Relaxed structures: P63/mmc Zr(0001) on Im-3m Fe(110)

5 cells of Zr(0001) on 8 of Fe(110), with [1-100] along [001]; the film is strained by +1.9% and −0.2% in the plane and −0.5% along its normal. The learned potential PET-MAD placed the film on the substrate, for up to three pairs of terminations. DFT then relaxed up to 6 Å on each side of the interface, with the rest of the substrate held and the rest of the film rigid, and the same atoms of each slab alone.

The interface (Fe48Zr25), relaxed in r2SCAN+rVV10:
73
Lattice="-3.2966 -4.6621 0 4.9449 -6.9932 0 0 0 35.84" pbc="T T F"
Fe 1.648 -8.159 6.62
Fe -1.648 -5.828 6.62
Fe 0.824 -5.828 6.62
Fe 3.297 -5.828 6.62
Fe -2.472 -3.497 6.62
Fe 0 -3.497 6.62
Fe 2.473 -3.497 6.62
Fe -0.824 -1.165 6.62
Fe 0.824 -9.324 8.639
Fe 0 -6.993 8.639
Fe 2.472 -6.993 8.639
Fe -0.824 -4.662 8.639
Fe 1.648 -4.662 8.639
Fe -1.648 -2.331 8.639
Fe 0.824 -2.331 8.639
Fe 0 0 8.639
Fe 1.648 -8.159 10.658
Fe -1.648 -5.828 10.658
Fe 0.824 -5.828 10.658
Fe 3.297 -5.828 10.658
Fe -2.472 -3.497 10.658
Fe 0 -3.497 10.658
Fe 2.472 -3.497 10.658
Fe -0.824 -1.166 10.658
Fe 0.825 -9.325 12.674
Fe 0 -6.994 12.674
Fe 2.474 -6.992 12.675
Fe -3.295 -4.662 12.676
Fe -0.823 -4.662 12.675
Fe 1.647 -4.664 12.675
Fe -1.648 -2.331 12.676
Fe 0.824 -2.331 12.673
Fe 1.653 -8.157 14.685
Fe 4.113 -8.156 14.691
Fe -1.649 -5.823 14.687
Fe 0.825 -5.831 14.694
Fe 3.294 -5.823 14.694
Fe -2.466 -3.504 14.69
Fe 0.009 -3.5 14.693
Fe 2.468 -3.502 14.682
Fe 0.874 -9.315 16.676
Fe -0.029 -7.021 16.655
Fe 4.898 -6.979 16.725
Fe -1.622 -2.384 16.709
Fe 0.808 -2.279 16.69
Fe 2.436 -6.992 16.772
Fe -0.794 -4.693 16.756
Fe 1.676 -4.641 16.783
Zr 3.168 -8.313 19.097
Zr 0.503 -6.419 19.071
Zr 3.422 -5.109 19.084
Zr -2.163 -4.554 19.1
Zr 0.777 -3.218 19.097
Zr 1.235 -8.186 21.617
Zr 4.195 -6.788 21.642
Zr -1.397 -6.318 21.625
Zr 1.567 -4.933 21.64
Zr -1.067 -3.07 21.649
Zr 3.128 -8.324 24.176
Zr 0.49 -6.459 24.176
Zr 3.457 -5.06 24.176
Zr -2.147 -4.594 24.176
Zr 0.82 -3.196 24.176
Zr 1.234 -8.204 26.772
Zr 4.201 -6.806 26.772
Zr -1.403 -6.339 26.772
Zr 1.564 -4.941 26.772
Zr -1.074 -3.076 26.772
Zr 3.119 -8.333 29.189
Zr 0.481 -6.468 29.189
Zr 3.448 -5.069 29.189
Zr -2.156 -4.603 29.189
Zr 0.811 -3.204 29.189

The strained slab of P63/mmc Zr(0001) alone (Zr25), relaxed in r2SCAN+rVV10:
25
Lattice="-3.2966 -4.6621 0 4.9449 -6.9932 0 0 0 23.04" pbc="T T F"
Zr 3.106 -8.329 6.507
Zr 0.468 -6.465 6.507
Zr 3.435 -5.066 6.507
Zr -2.169 -4.6 6.507
Zr 0.798 -3.201 6.507
Zr 1.215 -8.191 8.911
Zr 4.182 -6.792 8.911
Zr -1.422 -6.326 8.911
Zr 1.544 -4.927 8.911
Zr -1.093 -3.062 8.911
Zr 3.132 -8.304 11.516
Zr 0.495 -6.439 11.516
Zr 3.462 -5.04 11.516
Zr -2.143 -4.574 11.516
Zr 0.824 -3.175 11.516
Zr 1.238 -8.184 14.112
Zr 4.205 -6.786 14.112
Zr -1.399 -6.319 14.112
Zr 1.568 -4.921 14.112
Zr -1.069 -3.056 14.112
Zr 3.123 -8.313 16.529
Zr 0.486 -6.448 16.529
Zr 3.453 -5.049 16.529
Zr -2.152 -4.583 16.529
Zr 0.815 -3.184 16.529
